Relaxed surfaces of NbGa2 (I41/amd)

Miller indices refer to the conventional cell with roughly a = 3.9 Å, c = 25.2 Å. A slab's termination, or an adsorbate's site, needn't be the most stable one. Unless it was free, the lattice is the bulk crystal's, which may come from another functional.

A (116) slab (32 Ga and 16 Nb atoms), relaxed in RPBE:
48
Lattice="5.533 0 0 0 15.5866 0 0 0 22.1227" pbc="T T F"
Ga 0.767 6.679 7.246
Ga 4.766 14.473 7.246
Ga 2.137 4.044 7.282
Ga 3.522 6.72 7.3
Ga 3.396 11.837 7.282
Ga 2.011 14.514 7.3
Ga 0.615 1.676 7.413
Ga 4.918 9.469 7.413
Nb 3.37 1.388 7.763
Nb 4.855 4.291 7.811
Nb 2.163 9.181 7.763
Nb 0.678 12.085 7.811
Ga 4.912 2.399 9.841
Ga 0.786 5.158 9.834
Nb 4.948 7.567 9.828
Ga 0.621 10.192 9.841
Ga 4.747 12.952 9.834
Nb 0.585 15.361 9.828
Ga 3.505 5.165 9.892
Ga 2.028 12.959 9.892
Nb 2.125 2.695 9.974
Ga 2.145 7.753 9.996
Nb 3.408 10.489 9.974
Ga 3.388 15.546 9.996
Ga 2.145 0.896 12.127
Nb 2.125 5.953 12.149
Ga 3.388 8.689 12.127
Nb 3.408 13.747 12.149
Ga 3.505 3.483 12.231
Ga 2.028 11.277 12.231
Nb 4.948 1.082 12.295
Ga 0.786 3.49 12.289
Ga 4.912 6.25 12.281
Nb 0.585 8.875 12.295
Ga 4.747 11.284 12.289
Ga 0.621 14.043 12.281
Nb 4.855 4.357 14.311
Nb 0.678 12.151 14.311
Nb 3.37 7.261 14.36
Nb 2.163 15.055 14.36
Ga 0.615 6.973 14.71
Ga 4.918 14.767 14.71
Ga 3.522 1.928 14.822
Ga 2.137 4.605 14.84
Ga 2.011 9.722 14.822
Ga 3.396 12.398 14.84
Ga 0.767 1.969 14.877
Ga 4.766 9.763 14.877

A (116) slab with H added as an adsorbate (64 Ga, 1 H and 32 Nb atoms), relaxed in RPBE with the first 48 atoms held:
97
Lattice="11.0661 0 0 0 15.5866 0 0 0 22.1227" pbc="T T F"
Ga 2.137 4.044 6.032
Ga 7.67 4.044 6.032
Ga 0.767 6.679 5.996
Ga 6.3 6.679 5.996
Ga 3.396 11.837 6.032
Ga 8.929 11.837 6.032
Ga 4.766 14.473 5.996
Ga 10.299 14.473 5.996
Ga 3.522 6.72 6.05
Ga 9.055 6.72 6.05
Ga 2.011 14.514 6.05
Ga 7.544 14.514 6.05
Ga 0.615 1.676 6.163
Ga 6.148 1.676 6.163
Ga 4.918 9.469 6.163
Ga 10.451 9.469 6.163
Nb 3.37 1.388 6.513
Nb 8.903 1.388 6.513
Nb 2.163 9.181 6.513
Nb 7.696 9.181 6.513
Nb 4.855 4.291 6.561
Nb 10.388 4.291 6.561
Nb 0.678 12.085 6.561
Nb 6.211 12.085 6.561
Ga 4.912 2.399 8.591
Ga 10.445 2.399 8.591
Ga 0.786 5.158 8.584
Ga 3.505 5.165 8.642
Ga 6.319 5.158 8.584
Ga 9.038 5.165 8.642
Nb 4.948 7.567 8.578
Nb 10.481 7.567 8.578
Ga 0.621 10.192 8.591
Ga 6.154 10.192 8.591
Ga 2.028 12.959 8.642
Ga 4.747 12.952 8.584
Ga 7.561 12.959 8.642
Ga 10.28 12.952 8.584
Nb 0.585 15.361 8.578
Nb 6.118 15.361 8.578
Nb 2.125 2.695 8.724
Nb 7.658 2.695 8.724
Ga 2.145 7.753 8.746
Ga 7.678 7.753 8.746
Nb 3.408 10.489 8.724
Nb 8.941 10.489 8.724
Ga 3.388 15.546 8.746
Ga 8.921 15.546 8.746
Ga 2.133 0.879 10.889
Ga 7.661 0.893 10.873
Nb 2.129 5.952 10.898
Nb 7.664 5.957 10.899
Ga 3.388 8.689 10.879
Ga 8.923 8.691 10.876
Nb 3.394 13.735 10.9
Nb 8.933 13.749 10.882
Ga 0.791 3.491 11.048
Ga 3.503 3.484 10.982
Ga 6.319 3.49 11.049
Ga 9.038 3.489 10.977
Ga 4.918 6.248 11.035
Ga 10.453 6.26 11.035
Nb 6.123 8.875 11.048
Ga 2.024 11.266 10.973
Ga 4.763 11.286 11.021
Ga 7.569 11.273 10.977
Ga 0.613 14.041 11.014
Ga 6.138 14.049 11.034
Nb 4.923 1.081 11.051
Nb 10.472 1.091 11.06
Nb 0.579 8.893 11.065
Ga 10.275 11.297 11.074
Nb 4.845 4.355 13.069
Nb 10.384 4.355 13.066
Nb 3.379 7.265 13.115
Nb 8.915 7.272 13.112
Nb 0.761 12.21 13.088
Nb 6.236 12.15 13.055
Nb 2.107 15.011 13.147
Nb 7.66 15.075 13.118
Ga 10.333 14.867 13.357
Ga 0.62 6.977 13.46
Ga 6.158 6.972 13.465
Ga 3.494 12.334 13.513
Ga 4.9 14.765 13.496
Ga 3.506 1.912 13.59
Ga 6.278 1.977 13.645
Ga 9.024 1.964 13.575
Ga 2.132 4.612 13.594
Ga 7.663 4.619 13.594
Ga 2.026 9.717 13.616
Ga 4.804 9.724 13.623
Ga 7.578 9.735 13.565
Ga 8.943 12.438 13.63
Ga 0.758 1.988 13.676
Ga 10.331 9.811 13.663
H 1.231 13.678 14.299

A (116) slab with H added as an adsorbate (64 Ga, 1 H and 32 Nb atoms), relaxed in RPBE with the first 48 atoms held:
97
Lattice="11.0661 0 0 0 15.5866 0 0 0 22.1227" pbc="T T F"
Ga 2.137 4.044 6.032
Ga 7.67 4.044 6.032
Ga 0.767 6.679 5.996
Ga 6.3 6.679 5.996
Ga 3.396 11.837 6.032
Ga 8.929 11.837 6.032
Ga 4.766 14.473 5.996
Ga 10.299 14.473 5.996
Ga 3.522 6.72 6.05
Ga 9.055 6.72 6.05
Ga 2.011 14.514 6.05
Ga 7.544 14.514 6.05
Ga 0.615 1.676 6.163
Ga 6.148 1.676 6.163
Ga 4.918 9.469 6.163
Ga 10.451 9.469 6.163
Nb 3.37 1.388 6.513
Nb 8.903 1.388 6.513
Nb 2.163 9.181 6.513
Nb 7.696 9.181 6.513
Nb 4.855 4.291 6.561
Nb 10.388 4.291 6.561
Nb 0.678 12.085 6.561
Nb 6.211 12.085 6.561
Ga 4.912 2.399 8.591
Ga 10.445 2.399 8.591
Ga 0.786 5.158 8.584
Ga 3.505 5.165 8.642
Ga 6.319 5.158 8.584
Ga 9.038 5.165 8.642
Nb 4.948 7.567 8.578
Nb 10.481 7.567 8.578
Ga 0.621 10.192 8.591
Ga 6.154 10.192 8.591
Ga 2.028 12.959 8.642
Ga 4.747 12.952 8.584
Ga 7.561 12.959 8.642
Ga 10.28 12.952 8.584
Nb 0.585 15.361 8.578
Nb 6.118 15.361 8.578
Nb 2.125 2.695 8.724
Nb 7.658 2.695 8.724
Ga 2.145 7.753 8.746
Ga 7.678 7.753 8.746
Nb 3.408 10.489 8.724
Nb 8.941 10.489 8.724
Ga 3.388 15.546 8.746
Ga 8.921 15.546 8.746
Ga 2.127 0.878 10.871
Ga 7.666 0.898 10.877
Nb 2.123 5.954 10.895
Nb 7.655 5.956 10.898
Ga 3.386 8.691 10.876
Ga 8.919 8.689 10.875
Nb 3.43 13.747 10.912
Nb 8.942 13.749 10.9
Nb 10.464 1.094 11.042
Ga 3.519 3.488 10.957
Ga 6.321 3.487 11.049
Ga 9.037 3.493 10.976
Ga 4.91 6.257 11.027
Ga 10.445 6.251 11.032
Nb 0.583 8.875 11.045
Nb 6.117 8.87 11.037
Ga 2.023 11.286 10.975
Ga 4.746 11.275 11.033
Ga 7.556 11.274 10.981
Ga 10.272 11.282 11.038
Ga 0.63 14.049 11.029
Ga 6.173 14.031 11.002
Nb 4.93 1.074 11.132
Ga 0.794 3.489 11.054
Nb 4.842 4.387 13.057
Nb 10.374 4.366 13.064
Nb 3.366 7.266 13.11
Nb 8.899 7.266 13.109
Nb 6.199 12.145 13.057
Nb 0.67 12.152 13.053
Nb 7.68 15.071 13.114
Nb 2.188 15.124 13.166
Ga 4.955 14.717 13.396
Ga 10.45 14.779 13.436
Ga 3.469 2.036 13.506
Ga 0.605 6.985 13.462
Ga 6.141 6.991 13.461
Ga 9.035 1.946 13.559
Ga 6.281 2.001 13.648
Ga 2.117 4.638 13.594
Ga 7.66 4.621 13.591
Ga 1.996 9.711 13.559
Ga 4.763 9.742 13.635
Ga 7.537 9.724 13.569
Ga 10.284 9.765 13.624
Ga 3.381 12.341 13.572
Ga 8.919 12.405 13.594
Ga 0.733 1.985 13.661
H 3.495 15.04 14.539
